Relaxed surfaces of KZr2N3 (I4/mmm)

Miller indices refer to the conventional cell with roughly a = 4.1 Å, c = 11.2 Å. A slab's termination, or an adsorbate's site, needn't be the most stable one. Unless it was free, the lattice is the bulk crystal's, which may come from another functional.

A (101) slab (8 K, 24 N and 16 Zr atoms), relaxed in r2SCAN:
48
Lattice="6.263 0 0 2.726 7.8013 0 0 0 31.0458" pbc="T T F"
K 6.182 0.006 7.82
N 3.167 1.056 8.751
N 4.5 5.013 8.799
Zr 4.419 2.851 9.079
Zr 5.799 6.71 9.134
N 6.194 2.133 9.687
N 7.621 6.177 9.745
Zr 1.764 1.584 10.353
Zr 3.123 5.461 10.387
N 3.183 3.255 10.697
N 4.513 7.186 10.696
K 6.261 4.358 11.633
K 4.899 0.497 11.653
N 1.74 1.585 12.589
N 3.131 5.467 12.614
Zr 3.119 3.282 12.897
Zr 4.481 7.193 12.888
N 4.89 2.666 13.605
N 6.258 6.57 13.589
Zr 6.675 2.044 14.287
Zr 8.04 5.945 14.284
N 1.765 3.759 14.556
N 3.135 7.659 14.558
K 3.538 0.947 15.532
K 4.899 4.859 15.513
N 6.672 2.047 16.49
N 8.028 5.948 16.488
Zr 1.762 3.761 16.759
Zr 3.124 7.662 16.761
N 3.547 3.14 17.441
N 4.905 7.037 17.457
Zr 5.319 2.524 18.149
Zr 6.682 6.414 18.158
N 5.306 0.339 18.432
N 6.697 4.221 18.457
K 2.176 1.448 19.412
K 3.538 5.309 19.393
N 5.255 2.551 20.349
N 6.65 6.421 20.35
Zr 5.314 0.345 20.659
Zr 6.673 4.221 20.692
N 3.542 7.43 21.301
N 2.243 3.673 21.359
Zr 5.364 6.897 21.912
Zr 4.018 2.954 21.967
N 3.937 0.793 22.246
N 5.27 4.749 22.295
K 2.255 5.8 23.226

A (101) slab (4 K, 12 N and 8 Zr atoms), relaxed in r2SCAN with the first 9 atoms held:
24
Lattice="4.1319 0 0 -2.066 5.9125 0 0 0 30.078" pbc="T T F"
N 0 3.747 12.619
Zr 0 5.631 13.322
N 0 0.43 13.587
K 2.066 3.025 14.555
N 0 5.62 15.523
Zr 0 0.419 15.788
N 0 2.303 16.491
Zr 0 4.187 17.193
N 2.066 4.898 17.459
N 2.066 2.631 7.894
Zr 0 3.259 8.112
N 0 5.082 8.876
Zr 2.066 1.124 9.381
N 0 1.88 9.744
K 2.066 4.453 10.639
N 2.066 1.139 11.677
Zr 0 1.866 11.884
K 2.066 1.573 18.361
N 0 4.162 19.414
Zr 2.066 4.897 19.664
N 0 0.86 20.462
Zr 0 2.814 20.972
N 2.066 3.426 21.318
K 2.066 0.212 22.339

A (100) slab (5 K, 15 N and 10 Zr atoms), relaxed in r2SCAN:
30
Lattice="4.1319 0 0 0 11.0795 0 0 0 23.8238" pbc="T T F"
K 0 0 7.668
N 2.066 2.809 7.799
N 2.066 8.27 7.799
Zr 0 3.576 7.886
Zr 0 7.503 7.886
N 0 5.54 8.038
N 2.066 0 9.734
Zr 2.066 2.019 9.798
N 0 2.814 9.834
N 0 8.266 9.834
Zr 2.066 9.06 9.798
K 2.066 5.54 9.884
K 0 0 11.912
N 2.066 2.757 11.912
Zr 0 3.537 11.912
N 0 5.54 11.912
Zr 0 7.542 11.912
N 2.066 8.323 11.912
K 2.066 5.54 13.94
Zr 2.066 2.019 14.025
N 0 2.814 13.99
N 0 8.266 13.99
Zr 2.066 9.06 14.025
N 2.066 0 14.09
N 0 5.54 15.786
Zr 0 3.576 15.938
Zr 0 7.503 15.938
N 2.066 2.809 16.025
N 2.066 8.27 16.025
K 0 0 16.156

A (213) slab (14 K, 42 N and 28 Zr atoms), relaxed in r2SCAN:
84
Lattice="9.2392 0 0 -1.8478 12.389 0 0 0 27.2744" pbc="T T F"
Zr 7.977 3.118 7.947
Zr 7.105 9.365 7.911
K 4.524 6.91 7.95
N 6.26 4.121 8.323
N 5.358 10.24 8.286
N 7.208 7.493 8.615
N 8.255 1.325 8.726
N -0.253 4.382 9.09
N -1.18 10.577 9.13
K 1.826 1.655 9.36
K 0.818 7.925 9.429
Zr 7.314 5.67 9.572
Zr 3.67 10.114 9.594
Zr 6.368 11.871 9.584
Zr 4.623 3.869 9.654
N 2.836 4.934 9.933
N 1.877 11.093 9.995
N 3.586 8.215 10.274
N 4.513 2.079 10.502
N 5.535 5.347 10.806
N 4.612 11.483 10.822
Zr 0.941 4.653 10.929
Zr 0.007 10.85 10.972
K 7.399 2.467 11.232
K 6.449 8.681 11.203
Zr 4.56 0.241 11.283
Zr 3.625 6.449 11.264
N 8.3 5.831 11.498
N 7.36 12.034 11.509
N 0.947 2.883 11.88
N 0.007 9.057 11.9
N 1.822 6.141 12.405
N 0.892 12.323 12.428
Zr 0.945 1.092 12.819
Zr 6.47 5.53 12.751
Zr 0.016 7.271 12.83
Zr 5.554 11.714 12.764
K 3.617 3.325 12.91
K 2.704 9.52 12.891
N 4.607 6.609 13.241
N 5.534 0.375 13.261
N 6.461 3.729 13.634
N 5.55 9.907 13.64
N 8.325 0.872 14.014
N 7.404 7.027 14.033
K 0.068 4.116 14.383
Zr 2.756 6.365 14.445
K -0.846 10.311 14.365
Zr 3.674 0.155 14.456
Zr 6.457 1.922 14.51
Zr 5.541 8.106 14.524
N 1.879 1.313 14.846
N 0.949 7.495 14.87
N 2.765 4.579 15.375
N 1.825 10.753 15.395
N 4.651 1.602 15.765
N 3.711 7.805 15.776
Zr 0.06 1.006 15.991
Zr -0.853 7.187 16.011
K 4.612 11.169 16.042
K 5.562 4.955 16.071
Zr 2.765 2.786 16.303
Zr 1.831 8.983 16.346
N 7.399 2.153 16.452
N 6.476 8.289 16.469
N 7.498 11.557 16.773
N 8.425 5.421 17
N 0.895 2.543 17.279
N -0.064 8.702 17.341
Zr 7.388 9.767 17.621
Zr 5.643 1.765 17.691
Zr 8.341 3.522 17.68
Zr 4.698 7.966 17.702
K 1.954 5.711 17.846
K 0.946 11.981 17.915
N 3.952 3.059 18.145
N 3.025 9.254 18.184
N 3.756 12.311 18.548
N 4.803 6.143 18.66
N 6.653 3.396 18.988
N 5.751 9.515 18.951
K 7.487 6.726 19.324
Zr 4.034 10.518 19.327
Zr 4.906 4.271 19.364

A (112) slab (5 K, 15 N and 10 Zr atoms), relaxed in r2SCAN:
30
Lattice="5.8434 0 0 0 6.263 0 0 0 27.773" pbc="T T F"
Zr 0 2.975 7.973
N 0 4.841 8.691
K 2.922 4.888 8.698
N 1.39 1.87 8.823
N 4.453 1.87 8.823
Zr 0 0.391 9.678
Zr 2.922 1.793 10.33
N 1.459 0.383 11.289
N 4.384 0.383 11.289
K 0 3.534 11.346
N 2.922 3.548 11.298
Zr 2.922 5.322 12.234
Zr 0 0.389 12.947
N 0 2.174 13.887
K 2.922 2.174 13.887
N 1.458 5.306 13.887
N 4.386 5.306 13.887
Zr 0 3.959 14.826
Zr 2.922 5.29 15.539
K 0 0.815 16.427
N 2.922 0.8 16.475
N 1.459 3.965 16.484
N 4.384 3.965 16.484
Zr 2.922 2.555 17.443
Zr 0 3.957 18.095
N 1.39 2.478 18.95
N 4.453 2.478 18.95
K 2.922 5.723 19.075
N 0 5.77 19.082
Zr 0 1.374 19.8
